Relaxed surfaces of SrCdPF (P4/nmm)

Miller indices refer to the conventional cell with roughly a = 4.2 Å, c = 9.1 Å. A slab's termination, or an adsorbate's site, needn't be the most stable one. Unless it was free, the lattice is the bulk crystal's, which may come from another functional.

A (102) slab (8 Cd, 8 F, 8 P and 8 Sr atoms), relaxed in r2SCAN+rVV10:
32
Lattice="4.2004 0 0 0 12.3221 0 0 0 26.1551" pbc="T T F"
Cd 3.15 5.431 7.735
F 3.15 11.389 7.777
P 3.15 2.756 8.037
P 1.05 6.668 8.548
Sr 3.15 9.074 8.518
Sr 1.05 0.192 8.599
Cd 1.05 3.923 9.116
F 1.05 10.095 9.259
Cd 3.15 2.579 10.698
F 3.15 8.691 10.857
P 3.15 12.237 11.17
Sr 3.15 6.27 11.411
Sr 1.05 9.712 11.775
P 1.05 3.806 11.887
Cd 1.05 1.169 12.301
F 1.05 7.282 12.292
F 3.15 5.907 13.863
Cd 3.15 12.02 13.854
P 3.15 9.383 14.268
Sr 3.15 3.477 14.38
Sr 1.05 6.919 14.744
P 1.05 0.952 14.985
F 1.05 4.499 15.298
Cd 1.05 10.61 15.457
F 3.15 3.094 16.896
Cd 3.15 9.267 17.039
Sr 3.15 0.675 17.556
Sr 1.05 4.115 17.638
P 3.15 6.521 17.607
P 1.05 10.433 18.118
F 1.05 1.8 18.378
Cd 1.05 7.758 18.42

A (101) slab (6 Cd, 6 F, 6 P and 6 Sr atoms), relaxed in r2SCAN+rVV10:
24
Lattice="4.2004 0 0 0 9.945 0 0 0 26.3311" pbc="T T F"
P 3.15 1.039 7.681
Cd 1.05 2.311 8.092
F 3.15 7.486 8.554
Sr 1.05 8.788 8.971
Sr 3.15 5.555 9.972
Cd 3.15 1.778 10.188
F 1.05 6.748 10.373
P 1.05 3.364 10.806
P 3.15 9.371 11.59
Cd 1.05 1.001 12.155
F 3.15 5.976 12.318
Sr 1.05 7.227 12.859
Sr 3.15 3.792 13.472
F 1.05 5.043 14.013
Cd 3.15 0.074 14.176
P 1.05 1.649 14.741
P 3.15 7.656 15.525
F 3.15 4.271 15.958
Cd 1.05 9.242 16.143
Sr 1.05 5.465 16.359
Sr 3.15 2.232 17.36
F 1.05 3.534 17.777
Cd 3.15 8.708 18.239
P 1.05 0.036 18.65

A (103) slab (10 Cd, 10 F, 10 P and 10 Sr atoms), relaxed in r2SCAN+rVV10:
40
Lattice="4.2004 0 0 0 15.4936 0 0 0 26.6822" pbc="T T F"
P 3.15 14.529 7.748
Cd 3.15 1.72 7.814
F 1.05 9.893 7.811
Sr 1.05 12.136 8.087
P 1.05 2.762 8.856
F 3.15 7.508 8.94
Cd 1.05 0.046 9.03
Sr 3.15 5.146 9.258
Sr 1.05 8.541 9.728
F 1.05 5.99 10.163
P 3.15 11.246 10.235
Cd 3.15 13.932 10.381
F 3.15 4.332 11.493
Cd 1.05 12.18 11.641
Sr 3.15 1.867 11.677
P 1.05 14.883 11.723
P 3.15 7.751 12.505
Sr 1.05 5.195 12.558
F 1.05 2.692 12.684
Cd 3.15 10.429 12.8
Cd 1.05 8.721 13.882
F 3.15 0.965 13.998
Sr 3.15 13.956 14.124
P 1.05 11.399 14.177
Sr 1.05 1.79 15.005
P 3.15 4.267 14.96
Cd 3.15 6.97 15.041
F 1.05 14.819 15.189
Cd 1.05 5.218 16.302
P 1.05 7.904 16.448
F 3.15 13.16 16.519
Sr 3.15 10.61 16.954
Sr 1.05 14.005 17.424
Cd 3.15 3.61 17.652
F 1.05 11.642 17.742
P 3.15 0.894 17.826
Sr 3.15 7.014 18.595
Cd 1.05 1.936 18.868
P 1.05 4.621 18.934
F 3.15 9.258 18.871
